Relaxed structures: Fm-3m Au(111) on Fd-3m SrPd2(111)

4 cells of Au(111) on 1 of SrPd2(111), with [01-1] along [10-1]; the film is strained by −4.7% and −4.7% in the plane and +6.3% along its normal. The learned potential PET-MAD placed the film on the substrate, for up to three pairs of terminations. DFT then relaxed up to 6 Å on each side of the interface, with the rest of the substrate held and the rest of the film rigid, and the same atoms of each slab alone.

The interface (Au20Pd12Sr6), relaxed in r2SCAN+rVV10:
38
Lattice="5.5391 0 0 -2.7696 4.797 0 0 0 38.4" pbc="T T F"
Sr 0.002 3.2 6.56
Pd 1.374 0.793 8.175
Pd 4.165 0.796 8.173
Pd 2.769 3.214 8.172
Sr -0.001 3.199 9.9
Pd 2.771 1.6 10.419
Sr 2.766 4.796 10.988
Pd 2.77 0 12.672
Pd -1.385 2.398 12.672
Pd 1.385 2.398 12.672
Sr 0.001 0 14.403
Pd -0.002 3.2 14.912
Sr 2.772 1.598 15.544
Pd 0.002 1.619 17.204
Pd -1.37 3.99 17.212
Pd 1.37 3.988 17.204
Sr 2.769 1.601 18.938
Pd 5.537 0.002 19.396
Au 0 3.201 19.712
Au 1.39 0.8 21.616
Au 4.157 0.789 21.61
Au 2.788 3.194 21.616
Au 2.766 1.603 24.049
Au -0.007 1.614 24.069
Au -1.385 4.001 24.076
Au 1.371 3.999 24.07
Au -1.367 2.397 26.584
Au 1.402 2.397 26.584
Au -2.752 4.795 26.584
Au 0.018 4.795 26.584
Au 1.408 0.794 29.125
Au 4.177 0.794 29.125
Au 0.023 3.193 29.125
Au 2.792 3.193 29.125
Au 0.022 1.596 31.727
Au 2.792 1.596 31.727
Au -1.362 3.994 31.727
Au 1.407 3.994 31.727

The strained slab of Fm-3m Au(111) alone (Au20), relaxed in r2SCAN+rVV10:
20
Lattice="5.5391 0 0 -2.7696 4.797 0 0 0 24" pbc="T T F"
Au 1.424 0.749 6.879
Au 4.194 0.749 6.88
Au 0.04 3.148 6.878
Au 2.809 3.147 6.88
Au 0 1.586 9.486
Au 2.77 1.586 9.487
Au -1.384 3.984 9.485
Au 1.385 3.984 9.488
Au 0.016 0.007 12.008
Au 2.785 0.007 12.008
Au -1.369 2.405 12.008
Au 1.4 2.405 12.008
Au 1.406 0.803 14.548
Au 4.175 0.803 14.548
Au 0.021 3.202 14.548
Au 2.79 3.202 14.548
Au 0.021 1.605 17.15
Au 2.79 1.605 17.15
Au -1.364 4.003 17.15
Au 1.405 4.003 17.15

The interface (Au20Pd12Sr6), relaxed in r2SCAN+rVV10:
38
Lattice="5.5391 0 0 -2.7696 4.797 0 0 0 40.32" pbc="T T F"
Pd 0.001 0.004 7.251
Sr -0.002 3.192 7.489
Pd 1.393 0.801 9.394
Pd 4.148 0.802 9.395
Pd 2.77 3.19 9.392
Sr -0.002 3.196 10.996
Pd 2.77 1.599 11.613
Sr 2.767 4.794 12.146
Pd 2.77 0 13.842
Pd -1.385 2.398 13.842
Pd 1.385 2.398 13.842
Sr 5.524 0.022 15.547
Pd -0.014 3.218 16.076
Sr 2.748 1.63 16.702
Pd -0.041 1.647 18.327
Pd -1.428 4.056 18.304
Pd 1.346 4.057 18.32
Sr 2.697 1.712 20.184
Au -0.044 1.958 22.324
Au 1.351 4.344 22.339
Au -1.415 4.362 22.567
Au 2.743 1.968 23.126
Au 4.997 0.692 25.088
Au 0.863 3.078 25.154
Au 2.231 0.661 25.504
Au 3.64 3.103 25.495
Au 0.885 1.476 27.897
Au 3.655 1.476 27.897
Au -0.5 3.875 27.897
Au 2.27 3.875 27.897
Au -0.495 2.272 30.437
Au 2.275 2.272 30.437
Au -1.879 4.671 30.437
Au 0.89 4.671 30.437
Au 2.275 0.675 33.04
Au 5.044 0.675 33.04
Au 0.89 3.074 33.04
Au 3.66 3.074 33.04
